Relaxed structures from a DFT study of an adlayer of MoCp on Si-terminated Mo3Si(110)

They can include metastable forms and reference structures, such as a clean host or a free molecule. Learned potentials proposed many of the starting structures, and made any amorphous part.

A slab (C60H60Mo84Si36), relaxed in rev-vdW-DF2 with the first 48 atoms held:
240
Lattice="14.6733 0 0 -4.8911 13.8341 0 0 0 27.5" pbc="T T F"
Si 7.337 0 6
Si 3.261 1.153 6
Si -0.815 2.306 6
Si 9.782 3.459 6
Si 5.706 4.611 6
Si 1.63 5.764 6
Si -2.446 6.917 6
Si 8.152 8.07 6
Si 4.076 9.223 6
Si 0 10.376 6
Si -4.076 11.528 6
Si 6.522 12.681 6
Mo 0.815 0.288 6.865
Mo 9.782 0.865 6.865
Mo 7.337 2.594 6.865
Mo 1.63 3.17 6.865
Mo -0.815 4.9 6.865
Mo 8.152 5.476 6.865
Mo 5.706 7.205 6.865
Mo 0 7.782 6.865
Mo -2.446 9.511 6.865
Mo 6.521 10.087 6.865
Mo 4.076 11.817 6.865
Mo -1.63 12.393 6.865
Mo 5.299 0.576 7.729
Mo 12.635 0.576 7.729
Mo 4.484 2.882 7.729
Mo 11.82 2.882 7.729
Mo 3.668 5.188 7.729
Mo 11.005 5.188 7.729
Mo 2.853 7.493 7.729
Mo 10.19 7.493 7.729
Mo 2.038 9.799 7.729
Mo 9.375 9.799 7.729
Mo 1.223 12.105 7.729
Mo 8.559 12.105 7.729
Mo 8.152 0.288 8.594
Mo 2.446 0.865 8.594
Mo 0 2.594 8.594
Mo 8.967 3.17 8.594
Mo 6.522 4.9 8.594
Mo 0.815 5.476 8.594
Mo -1.63 7.205 8.594
Mo 7.337 7.782 8.594
Mo 4.891 9.511 8.594
Mo -0.815 10.087 8.594
Mo -3.261 11.817 8.594
Mo 5.706 12.393 8.594
Si 0.009 0.001 9.446
Si 10.596 1.149 9.434
Si 6.531 2.319 9.425
Si 2.428 3.452 9.432
Si -1.619 4.608 9.444
Si 8.958 5.76 9.443
Si 4.906 6.925 9.421
Si 0.807 8.069 9.425
Si -3.255 9.227 9.442
Si 7.333 10.372 9.439
Si 3.261 11.532 9.433
Si -0.839 12.677 9.432
Mo 4.167 1.47 10.326
Mo 12.952 1.987 10.323
Mo 10.686 3.786 10.322
Mo 4.781 4.289 10.297
Mo 2.547 6.091 10.312
Mo 11.319 6.6 10.319
Mo 9.058 8.393 10.317
Mo 3.172 8.907 10.322
Mo 0.889 10.699 10.329
Mo 9.691 11.216 10.332
Mo 7.428 13.007 10.323
Mo 1.526 13.53 10.295
Mo 8.565 1.744 11.119
Mo -0.393 6.339 11.128
Mo 6.915 6.344 11.14
Mo -1.226 8.645 11.145
Mo 5.291 10.949 11.134
Mo 4.486 13.262 11.144
Mo 1.225 1.728 11.152
Mo 0.433 4.045 11.171
Mo 7.734 4.039 11.159
Mo 6.1 8.655 11.162
Mo -2.05 10.953 11.156
Mo -2.855 13.264 11.17
Mo 4.242 6.702 12.127
Mo 1.471 8.315 12.123
Mo 11.277 1.4 12.157
Mo 5.859 2.046 12.168
Mo 3.119 3.651 12.175
Mo 12.353 4.374 12.154
Mo 9.656 6.012 12.151
Mo 10.713 8.992 12.158
Mo 8.017 10.621 12.157
Mo 2.585 11.235 12.155
Mo -0.138 12.861 12.155
Mo 9.076 13.591 12.17
Si 5.6 4.564 12.636
Si 2.406 13.732 12.618
Si 3.393 1.133 12.723
Si 13.768 2.268 12.738
Si 9.86 3.477 12.739
Si 1.841 5.788 12.691
Si 12.168 6.895 12.726
Si 8.22 8.085 12.719
Si 3.987 9.155 12.745
Si 0.055 10.356 12.732
Si 6.569 12.691 12.73
Si 10.516 11.499 12.774
H -0.131 5.604 14.099
H 6.971 4.295 14.449
Mo 10.921 5.272 14.438
Mo 10.215 7.614 14.425
Mo 2.127 9.951 14.395
Mo 0.9 12.191 14.395
Mo 12.461 0.614 14.451
Mo 5.982 0.832 14.521
H 8.899 1.352 14.476
Mo 11.871 3.004 14.465
Mo 4.057 5.219 14.489
Mo 9.213 9.842 14.461
Mo 8.541 12.196 14.466
H 0.923 1.787 14.563
Mo 2.359 7.343 14.66
H -2.265 13.504 14.663
Mo 3.805 2.442 14.774
H 8.638 4.568 14.945
C 0.468 6.074 14.88
H 6.496 6.939 14.901
H 6.718 8.987 14.909
H 4.64 10.762 14.92
H -1.541 10.996 14.871
H -0.293 3.695 14.987
H 5.254 13.603 14.988
C 6.183 4.733 15.056
H -0.578 8.012 15.101
H -2.296 8.71 15.082
H 3.404 12.632 15.116
C 8.137 1.035 15.188
H -4.051 13.11 15.184
C 2.646 0.556 15.292
C 1.73 1.661 15.279
H 1.94 4.492 15.444
C 6.002 6.108 15.385
H 4.346 8.22 15.445
H -2.054 6.095 15.509
H 8.451 7.061 15.484
C 0.162 7.323 15.477
H 6.708 11.545 15.505
C 2.898 13.508 15.503
H 10.139 2.54 15.598
H 0.496 9.511 15.584
H 10.923 10.576 15.641
H 14.04 1.226 15.717
C 1.517 5.473 15.653
C -0.893 11.213 15.725
C 7.357 8.955 15.796
C 4.038 10.396 15.757
C -0.889 3.419 15.854
C 5.269 3.975 15.865
C 9.171 4.495 15.892
C 5.884 13.559 15.872
H 5.372 2.857 15.971
C 11.845 6.696 16.045
C 8.515 8.057 15.99
C -2.644 8.162 15.964
C 3.777 8.979 16.015
C 0.353 10.513 16.039
C 7.439 1.87 16.095
C 10.235 3.518 16.135
C 6.862 12.494 16.069
C -4.442 12.615 16.073
C 13.406 2.036 16.155
H 7.566 2.941 16.192
C 10.155 11.16 16.2
C 3.56 0.762 16.359
C 2.043 2.492 16.395
C 5.102 6.181 16.486
C 1.911 13.523 16.528
C 0.97 7.481 16.626
H 4.306 0.058 16.687
C 1.816 6.345 16.729
H 1.461 3.33 16.754
C 4.645 4.883 16.783
C 6.585 1.061 16.878
C -1.357 11.784 16.927
C 3.182 1.958 17.029
H 4.87 7.087 17.032
C 3.968 11.07 17.001
H -2.284 12.333 17.048
C 10.444 0.238 17.138
C -0.884 4.132 17.07
C 8.677 4.93 17.13
C 6.925 9.356 17.065
H 1.531 12.658 17.071
H -0.634 5.181 17.196
H 4.177 12.121 17.163
H 9.708 1.012 17.341
H 7.853 5.622 17.284
H 0.956 8.328 17.302
C -2.569 8.657 17.263
H 6.068 9.988 17.266
C 8.709 7.984 17.422
C 3.581 8.878 17.44
C -4.483 13.175 17.356
H 2.545 6.169 17.509
C 11.775 6.41 17.467
H -2.358 9.687 17.529
C 0.563 10.686 17.453
C 7.074 12.409 17.486
H 0.494 0.399 17.592
C 13.228 1.982 17.583
C 10.325 3.415 17.573
H 3.934 4.604 17.555
C 10.063 10.912 17.619
H 5.929 1.413 17.671
H 3.683 2.379 17.9
H 11.622 5.42 17.882
H 9.498 7.413 17.903
H 3.346 7.978 18
C 3.688 10.139 18.015
H 1.412 10.303 18.009
C -0.461 11.471 17.97
H 7.736 11.703 17.972
H 12.953 1.091 18.137
H 11.005 2.761 18.105
C 13.459 3.245 18.117
C 7.752 8.761 18.05
H 10.004 9.93 18.073
C 6.292 13.37 18.116
C 9.39 4.262 18.153
C 11.941 7.582 18.179
C 10.088 12.123 18.297
H -0.56 11.794 19.007
H 7.66 8.918 19.125
H 3.567 10.371 19.073
H 13.366 3.519 19.168
H 9.234 4.4 19.224
H 6.25 13.552 19.191
H 11.94 7.676 19.265
H 10.029 12.248 19.379

A slab (C60H60Mo84Si36), relaxed in rev-vdW-DF2 with the first 48 atoms held:
240
Lattice="14.6733 0 0 -4.8911 13.8341 0 0 0 27.5" pbc="T T F"
Si 7.337 0 6
Si 3.261 1.153 6
Si -0.815 2.306 6
Si 9.782 3.459 6
Si 5.706 4.611 6
Si 1.63 5.764 6
Si -2.446 6.917 6
Si 8.152 8.07 6
Si 4.076 9.223 6
Si 0 10.376 6
Si -4.076 11.528 6
Si 6.522 12.681 6
Mo 0.815 0.288 6.865
Mo 9.782 0.865 6.865
Mo 7.337 2.594 6.865
Mo 1.63 3.17 6.865
Mo -0.815 4.9 6.865
Mo 8.152 5.476 6.865
Mo 5.706 7.205 6.865
Mo 0 7.782 6.865
Mo -2.446 9.511 6.865
Mo 6.521 10.087 6.865
Mo 4.076 11.817 6.865
Mo -1.63 12.393 6.865
Mo 5.299 0.576 7.729
Mo 12.635 0.576 7.729
Mo 4.484 2.882 7.729
Mo 11.82 2.882 7.729
Mo 3.668 5.188 7.729
Mo 11.005 5.188 7.729
Mo 2.853 7.493 7.729
Mo 10.19 7.493 7.729
Mo 2.038 9.799 7.729
Mo 9.375 9.799 7.729
Mo 1.223 12.105 7.729
Mo 8.559 12.105 7.729
Mo 8.152 0.288 8.594
Mo 2.446 0.865 8.594
Mo 0 2.594 8.594
Mo 8.967 3.17 8.594
Mo 6.522 4.9 8.594
Mo 0.815 5.476 8.594
Mo -1.63 7.205 8.594
Mo 7.337 7.782 8.594
Mo 4.891 9.511 8.594
Mo -0.815 10.087 8.594
Mo -3.261 11.817 8.594
Mo 5.706 12.393 8.594
Si 0.005 -0.001 9.442
Si 10.596 1.147 9.438
Si 6.533 2.317 9.425
Si 2.426 3.456 9.428
Si -1.619 4.608 9.446
Si 8.96 5.759 9.442
Si 4.904 6.927 9.421
Si 0.806 8.068 9.427
Si -3.254 9.225 9.442
Si 7.33 10.372 9.437
Si 3.26 11.531 9.436
Si -0.836 12.673 9.434
Mo 4.166 1.47 10.318
Mo 12.953 1.987 10.329
Mo 10.687 3.782 10.323
Mo 4.783 4.296 10.291
Mo 2.544 6.094 10.316
Mo 11.321 6.596 10.321
Mo 9.058 8.391 10.315
Mo 3.169 8.909 10.324
Mo 0.888 10.695 10.334
Mo 9.688 11.212 10.329
Mo 7.427 13.005 10.324
Mo 1.527 13.523 10.298
Mo 1.222 1.727 11.134
Mo 8.562 1.739 11.121
Mo -0.394 6.336 11.131
Mo 6.916 6.345 11.136
Mo -1.227 8.64 11.149
Mo 5.29 10.952 11.14
Mo 0.43 4.042 11.17
Mo 7.736 4.038 11.157
Mo 6.099 8.656 11.161
Mo -2.053 10.948 11.155
Mo -2.858 13.262 11.155
Mo 4.484 13.259 11.151
Mo 4.241 6.703 12.136
Mo 1.469 8.311 12.13
Mo 11.279 1.393 12.159
Mo 5.86 2.048 12.152
Mo 3.121 3.658 12.156
Mo 12.345 4.369 12.16
Mo 9.654 6.007 12.153
Mo 10.71 8.983 12.156
Mo 8.014 10.618 12.154
Mo 2.573 11.235 12.165
Mo -0.149 12.855 12.161
Mo 9.084 13.586 12.17
Si 5.608 4.563 12.63
Si 2.399 13.733 12.629
Si 3.418 1.119 12.711
Si 9.852 3.468 12.739
Si 1.839 5.786 12.704
Si 12.162 6.89 12.733
Si 8.212 8.079 12.713
Si 3.984 9.159 12.743
Si 0.043 10.353 12.746
Si 6.586 12.69 12.736
Si 13.777 2.265 12.751
Si 10.512 11.485 12.764
H 1.557 0.471 14.069
H -0.208 5.708 14.098
Mo 10.902 5.26 14.441
Mo 10.208 7.601 14.428
Mo 2.124 9.941 14.402
Mo 0.897 12.175 14.428
Mo 12.492 0.605 14.463
Mo 5.908 0.805 14.499
Mo 11.835 2.988 14.459
H 6.931 4.187 14.465
Mo 4.077 5.261 14.475
Mo 9.191 9.818 14.455
Mo 8.592 12.203 14.483
H 8.833 1.327 14.555
Mo 3.75 2.511 14.703
H 0.864 2.928 14.682
Mo 2.333 7.327 14.688
C 2.034 1.057 14.855
C 0.383 6.138 14.906
H 6.578 6.858 14.888
H 6.706 8.947 14.892
H 4.623 10.753 14.918
H 8.591 4.566 14.963
H -1.538 11.066 15.03
H 5.236 13.559 14.957
H -0.672 3.945 15.123
C 6.17 4.671 15.071
H -0.589 8.109 15.14
H -2.328 8.703 15.129
H -3.58 12.763 15.119
C 8.044 1.011 15.237
H 3.344 12.612 15.186
C 1.578 2.348 15.251
C 6.05 6.056 15.383
H 4.353 8.197 15.418
H 1.791 4.514 15.456
H -2.066 6.088 15.548
H 8.457 7.034 15.489
C 0.125 7.393 15.513
H 6.745 11.545 15.502
C 2.803 13.48 15.543
H 14.121 1.365 15.63
H 10.089 2.515 15.555
H 0.503 9.532 15.608
C 1.392 5.486 15.684
H 10.838 10.335 15.727
C 3.003 0.622 15.814
C 7.347 8.931 15.777
C 4.03 10.372 15.755
H -1.366 13.515 15.797
C 5.868 13.546 15.843
C 5.219 3.965 15.881
C 9.139 4.466 15.899
C -0.863 11.231 15.874
C -4.241 12.487 15.932
H 5.252 2.846 16.009
C -1.057 3.466 16.021
C 8.501 8.034 15.99
C -2.68 8.149 16.004
C 3.788 8.948 16.003
C 7.32 1.841 16.125
C 10.208 3.485 16.104
C 11.823 6.681 16.075
C 0.384 10.51 16.113
C 6.861 12.497 16.07
C 13.381 2.02 16.158
H 7.457 2.91 16.237
C 10.175 11.083 16.219
C 2.221 2.683 16.483
C 5.156 6.18 16.486
C 1.774 13.491 16.529
C 0.94 7.51 16.659
C 3.103 1.622 16.806
C 4.641 4.907 16.794
C 1.738 6.34 16.756
C 6.423 1.031 16.861
H 4.968 7.101 17.022
C 6.911 9.349 17.041
C 3.972 11.032 17.007
C 10.396 0.23 17.101
H 2.024 3.548 17.105
C -1.269 11.771 17.117
H 1.397 12.634 17.086
C 8.678 4.881 17.156
H 6.06 9.992 17.23
H 4.163 12.086 17.177
C -4.341 13.196 17.152
H 0.718 0.425 17.291
H 9.646 0.993 17.286
C -0.982 4.025 17.297
H 7.859 5.572 17.34
H 0.959 8.349 17.343
C -2.642 8.641 17.308
H -2.181 12.328 17.302
C 8.685 7.972 17.422
C 3.62 8.831 17.431
C 10.343 3.365 17.536
H -0.774 5.069 17.519
H 2.465 6.134 17.532
C 11.728 6.389 17.494
C 0.65 10.628 17.522
C 7.033 12.418 17.492
H 5.758 1.372 17.648
C 13.31 1.794 17.588
H 3.935 4.659 17.58
H -2.457 9.675 17.584
C 9.969 10.995 17.633
H 3.745 1.589 17.683
H 11.577 5.397 17.903
H 9.466 7.4 17.913
H 13.147 0.826 18.047
H 11.053 2.717 18.037
H 3.403 7.921 17.983
C 7.724 8.757 18.037
C 3.726 10.087 18.016
H 1.515 10.22 18.03
H 7.683 11.717 18
C -0.344 11.401 18.11
C 6.229 13.379 18.099
C 9.42 4.199 18.151
C 11.865 7.56 18.214
H 9.776 10.079 18.18
C 10.047 12.278 18.178
C 13.506 2.993 18.254
H 7.622 8.918 19.111
H 3.622 10.307 19.079
H 9.295 4.326 19.227
H -0.396 11.683 19.162
H 9.893 12.531 19.228
H 6.165 13.572 19.171
H 13.502 3.128 19.336
H 11.84 7.648 19.301
